Relaxed surfaces of Na2CoF4 (Pbam)

Miller indices refer to the conventional cell with roughly a = 5.5 Å, b = 9.5 Å, c = 3.2 Å. A slab's termination, or an adsorbate's site, needn't be the most stable one. Unless it was free, the lattice is the bulk crystal's, which may come from another functional.

A (111) slab (8 Co, 32 F and 16 Na atoms), relaxed in r2SCAN:
56
Lattice="6.4052 0 0 1.586 9.8495 0 0 0 24.5347" pbc="T T F"
F 0.884 2.289 7.424
F 3.589 3.654 7.653
Na 1.97 7.311 7.814
F 7.476 9.315 7.797
Na 5.132 2.058 7.875
F 6.219 6.881 8.104
F 3.415 0.683 8.449
Co 1.787 3.667 8.369
Co 5.725 8.752 8.445
Na 4.576 5.412 8.597
Na 1.21 0.535 8.811
F 3.807 8.041 8.833
F 2.267 5.488 9.064
F 6.283 4.066 9.21
F 5.792 1.372 10.026
F 1.982 2.807 10.215
Na 6.867 6.244 10.285
F 5.951 8.457 10.447
Na 3.599 1.326 10.635
F 4.66 6.025 10.803
Co 4.033 7.902 10.948
Co 6.453 2.996 10.957
F 3.385 9.769 11.025
Na 2.882 4.713 11.265
F 2.148 7.274 11.514
Na 7.605 9.541 11.581
F 4.555 3.218 11.791
F 7.098 4.647 11.873
F 4.187 0.546 12.662
F 0.325 1.975 12.743
Na 5.267 5.502 12.954
F 4.318 7.768 13.021
Na 1.998 0.481 13.27
F 3.081 5.273 13.51
Co 4.832 2.197 13.578
Co 2.434 7.141 13.586
F 1.806 9.018 13.732
Na 1.281 3.868 13.9
F 6.92 6.586 14.088
Na 6.004 8.799 14.25
F 2.898 2.386 14.32
F 5.493 3.821 14.509
F 5.003 1.127 15.324
F 4.199 9.555 15.47
Na 3.671 4.659 15.723
F 2.659 7.001 15.701
Na 1.89 9.631 15.938
F 1.466 4.51 16.086
Co 7.146 6.291 16.09
Co 3.094 1.527 16.166
F 6.653 8.162 16.431
Na 6.153 3.136 16.659
F 5.395 5.728 16.738
Na 4.496 7.732 16.72
F 1.291 1.539 16.882
F 3.996 2.904 17.111

A (101) slab (8 Co, 32 F and 16 Na atoms), relaxed in r2SCAN:
56
Lattice="6.4052 0 0 0 9.4535 0 0 0 25.9937" pbc="T T F"
F 3.545 4.309 7.612
F 0.85 3.031 7.767
Na 4.404 6.217 8.113
Na 5.114 2.855 8.22
Co 1.741 4.635 8.264
F 2.25 6.547 8.489
F 5.921 0.343 8.887
F 6.258 5.332 8.902
F 3.427 1.749 9.196
Na 0.568 7.773 9.357
Na 1.212 1.689 9.565
Co 4.18 0.056 9.704
F 4.682 7.606 9.854
F 1.957 4.357 10.286
F 2.263 8.975 10.321
F 5.792 2.934 10.47
Na 2.864 6.502 10.765
Co 0.04 4.764 10.909
Na 3.592 3.047 11.075
F 0.675 6.613 11.333
F 4.554 5.206 11.642
F 4.392 0.385 11.696
F 1.803 1.819 11.865
Na 5.298 7.719 12.163
Co 2.453 0.007 12.341
Na 6.026 1.763 12.453
F 3.093 7.62 12.74
F 0.319 4.302 12.921
F 0.566 9.028 13.074
F 4.197 2.894 13.254
Na 1.264 6.489 13.54
Co 4.838 4.734 13.652
Na 1.992 2.993 13.83
F 5.487 6.546 14.129
F 2.899 5.112 14.298
F 2.737 0.479 14.352
F 0.21 1.886 14.661
Na 3.698 7.774 14.919
Co 0.845 0.037 15.085
Na 4.426 1.776 15.229
F 1.498 7.661 15.524
F 5.028 4.249 15.674
F 5.333 9.083 15.709
F 2.608 2.88 16.14
Co 3.109 4.783 16.29
Na 6.078 6.416 16.428
Na 0.316 3.046 16.636
F 3.863 6.476 16.799
F 1.032 0.605 17.092
F 1.368 5.07 17.108
F 5.039 1.82 17.505
Co 5.548 9.361 17.729
Na 2.175 7.581 17.773
Na 2.886 1.49 17.88
F 0.034 7.758 18.227
F 3.744 9.036 18.382

A (010) slab (4 Co, 16 F and 8 Na atoms), relaxed in r2SCAN:
28
Lattice="3.1873 0 0 0 5.5559 0 0 0 32.6798" pbc="T T F"
F 1.594 0.951 7.49
Na 0 2.326 7.76
F 0 4.251 8.79
Co 1.594 5.543 9.201
F 0 1.233 9.763
Na 0 3.167 11.018
F 1.594 4.773 11.045
Na 0 0.385 12.218
F 1.594 2.009 12.155
F 0 4.045 13.539
Co 1.594 2.77 13.987
F 0 1.504 14.407
Na 0 5.167 15.681
F 1.594 3.54 15.818
F 1.594 0.762 16.862
Na 0 2.389 16.998
F 0 4.283 18.274
Co 1.594 5.549 18.693
F 0 1.267 19.141
Na 0 3.164 20.461
F 1.594 4.788 20.525
F 1.594 1.997 21.635
Na 0 0.39 21.661
F 0 4.012 22.917
Co 1.594 2.766 23.479
F 0 1.474 23.89
Na 0 5.104 24.918
F 1.594 3.73 25.19

A (021) slab (8 Co, 32 F and 16 Na atoms), relaxed in r2SCAN:
56
Lattice="5.5559 0 0 0 11.4019 0 0 0 24.9219" pbc="T T F"
F 2.042 3.368 7.548
F 0.738 9.07 7.548
F 1.057 0.582 7.61
F 1.723 6.282 7.609
Na 2.974 1.492 8.1
Na 5.361 7.193 8.1
Co 2.617 4.885 8.54
Co 0.163 10.586 8.54
Na 0.381 2.511 8.788
Na 2.399 8.212 8.788
F 4.625 0.617 9.377
F 3.71 6.318 9.376
F 4.002 3.555 9.506
F 4.333 9.256 9.505
F 1.941 1.523 10.151
F 1.491 4.291 10.158
F 0.837 7.224 10.151
F 1.289 9.992 10.159
Na 5.183 5.365 10.783
Na 3.152 11.066 10.783
Co 2.782 3.022 11.135
Co 5.552 8.723 11.135
Na 0.355 0.702 11.495
Na 2.423 6.403 11.495
F 3.575 4.541 12.141
F 4.759 10.241 12.141
F 4.038 1.764 12.181
F 4.296 7.465 12.18
F 1.518 2.511 12.741
F 1.26 8.211 12.741
F 0.797 5.435 12.781
F 1.981 11.136 12.781
Na 5.2 3.572 13.427
Na 3.133 9.273 13.427
Co 2.774 1.252 13.786
Co 0.004 6.953 13.786
Na 2.404 4.61 14.138
Na 0.373 10.311 14.139
F 3.614 2.751 14.77
F 4.267 5.685 14.763
F 4.718 8.452 14.77
F 4.065 11.385 14.764
F 1.554 0.719 15.416
F 1.223 6.42 15.416
F 0.931 3.657 15.545
F 1.845 9.358 15.546
Na 5.175 1.763 16.134
Na 3.157 7.464 16.134
Co 5.393 5.091 16.382
Co 2.939 10.791 16.382
Na 2.582 2.783 16.822
Na 0.195 8.483 16.822
F 4.499 3.693 17.312
F 3.833 9.394 17.312
F 3.514 0.906 17.374
F 4.818 6.606 17.374
